Relaxed structures: Cmcm SrSn(001) on I4/mcm CuAl2(101)

3 cells of SrSn(001) on 4 of CuAl2(101), with [310] along [1-1-1]; the film is strained by +0.8% and −0.7% in the plane and +0.2% along its normal. The learned potential PET-MAD placed the film on the substrate, for up to three pairs of terminations. DFT then relaxed up to 6 Å on each side of the interface, with the rest of the substrate held and the rest of the film rigid, and the same atoms of each slab alone.

The interface (56 Al, 28 Cu, 18 Sn and 18 Sr atoms), relaxed in r2SCAN+rVV10:
120
Lattice="9.7322 0 0 2.3588 9.442 0 0 0 38.4" pbc="T T F"
Al 2.138 3.752 6.635
Al 7.004 3.752 6.635
Al 3.317 8.473 6.635
Al 8.183 8.473 6.635
Cu 1.773 1.366 6.83
Cu 6.639 1.366 6.83
Cu 2.953 6.087 6.83
Cu 7.819 6.087 6.83
Al 4.228 1.976 7.206
Al 9.094 1.976 7.206
Al 5.408 6.697 7.206
Al 10.274 6.697 7.206
Al 4.152 4.458 8.395
Al 9.018 4.458 8.395
Al 5.332 9.18 8.395
Al 10.198 9.18 8.395
Cu 0.515 0.364 8.751
Cu 5.381 0.364 8.751
Cu 1.694 5.085 8.751
Cu 6.561 5.085 8.751
Al 1.701 2.562 9.109
Al 6.567 2.562 9.109
Al 2.881 7.283 9.109
Al 7.747 7.283 9.109
Al 4.077 1.953 10.261
Al 8.944 1.953 10.261
Al 5.257 6.674 10.261
Al 10.123 6.674 10.261
Cu 5.334 4.157 10.624
Cu 10.2 4.157 10.624
Cu 6.513 8.878 10.624
Cu 11.379 8.878 10.624
Al 1.725 0.112 10.949
Al 6.591 0.112 10.949
Al 2.905 4.833 10.949
Al 7.771 4.833 10.949
Al 1.695 2.533 12.134
Al 6.561 2.533 12.134
Al 2.874 7.254 12.134
Al 7.74 7.254 12.134
Cu 4.128 3.224 12.474
Cu 8.994 3.224 12.474
Cu 5.307 7.944 12.474
Cu 10.173 7.944 12.474
Al 4.208 0.696 12.814
Al 9.074 0.696 12.814
Al 5.388 5.417 12.814
Al 10.254 5.417 12.814
Al 2.865 4.806 13.924
Al 1.675 0.112 14.002
Al 6.545 0.116 13.999
Al 7.715 4.795 14.006
Cu 2.933 2.261 14.337
Cu 4.122 7.025 14.306
Cu 8.954 7.015 14.296
Cu 7.795 2.276 14.378
Al 5.363 2.928 14.714
Al 10.24 2.917 14.672
Al 6.539 7.681 14.672
Al 11.403 7.756 14.682
Al 10.167 5.374 15.733
Al 4.163 0.633 15.926
Al 9.069 0.716 15.934
Al 5.353 5.384 15.854
Cu 2.891 6.057 16.06
Cu 7.768 6.019 16.217
Cu 6.595 1.308 16.327
Cu 1.73 1.352 16.276
Al 8.963 8.211 16.446
Al 2.903 3.599 16.455
Al 7.84 3.526 16.611
Al 4.117 8.321 16.561
Al 6.511 7.644 17.507
Al 5.275 3.032 17.558
Al 11.425 7.557 17.616
Al 10.206 2.949 17.823
Cu 1.602 5.15 17.872
Cu 0.477 0.381 18.222
Cu 6.451 5.144 18.206
Al 4.031 5.952 18.215
Al 7.776 0.208 18.29
Cu 5.243 0.345 18.256
Al 8.929 5.414 18.343
Al 3.088 1.712 18.381
Sr 7.366 2.67 20.183
Sn 8.841 8.322 20.294
Sn 1.14 1.806 20.413
Sr 5.346 8.518 20.384
Sn 4.995 4.981 20.54
Sr 1.518 5.567 20.68
Sr 7.523 6.13 22.56
Sr 11.48 9.29 22.572
Sn 5.585 0.308 22.668
Sr 3.494 2.883 22.657
Sn 9.632 3.408 22.672
Sn 3.925 6.61 22.788
Sn 1.013 1.922 24.917
Sr 7.188 2.369 24.926
Sn 5.081 5.082 24.93
Sn 9.1 8.228 24.89
Sr 1.489 5.511 24.978
Sr 5.537 8.691 24.953
Sn 5.616 0.257 27.208
Sr 3.474 2.946 27.21
Sn 9.646 3.404 27.208
Sr 7.505 6.093 27.21
Sn 3.944 6.552 27.208
Sr 11.535 9.241 27.21
Sn 1.004 1.968 29.509
Sr 7.162 2.402 29.542
Sn 5.034 5.115 29.509
Sr 1.46 5.549 29.542
Sn 9.065 8.263 29.509
Sr 5.49 8.696 29.542
Sn 5.658 0.173 31.829
Sr 3.461 2.986 31.843
Sn 9.688 3.32 31.829
Sr 7.492 6.133 31.843
Sn 3.986 6.468 31.829
Sr 11.522 9.28 31.843

The strained slab of Cmcm SrSn(001) alone (18 Sn and 18 Sr atoms), relaxed in r2SCAN+rVV10:
36
Lattice="9.7322 0 0 2.3588 9.442 0 0 0 25.6" pbc="T T F"
Sr 7.219 2.295 6.939
Sr 1.518 5.441 6.939
Sr 5.548 8.588 6.939
Sn 0.98 1.973 7.009
Sn 5.011 5.12 7.009
Sn 9.041 8.268 7.008
Sn 5.652 0.145 9.347
Sr 3.517 2.876 9.288
Sn 9.683 3.293 9.347
Sr 7.548 6.024 9.288
Sn 3.981 6.44 9.347
Sr 11.578 9.171 9.288
Sn 1.043 1.885 11.645
Sr 7.213 2.307 11.638
Sn 5.074 5.032 11.645
Sr 1.511 5.454 11.638
Sn 9.104 8.179 11.645
Sr 5.542 8.602 11.638
Sn 5.625 0.207 13.933
Sr 3.484 2.896 13.935
Sn 9.655 3.354 13.933
Sr 7.514 6.043 13.935
Sn 3.954 6.502 13.933
Sr 11.544 9.191 13.935
Sn 1.014 1.918 16.234
Sn 5.044 5.065 16.234
Sn 9.074 8.213 16.234
Sr 7.171 2.352 16.267
Sr 1.469 5.499 16.267
Sr 5.5 8.646 16.267
Sn 5.668 0.123 18.554
Sr 3.471 2.936 18.568
Sn 9.698 3.27 18.554
Sr 7.501 6.083 18.568
Sn 3.996 6.418 18.554
Sr 11.531 9.23 18.568
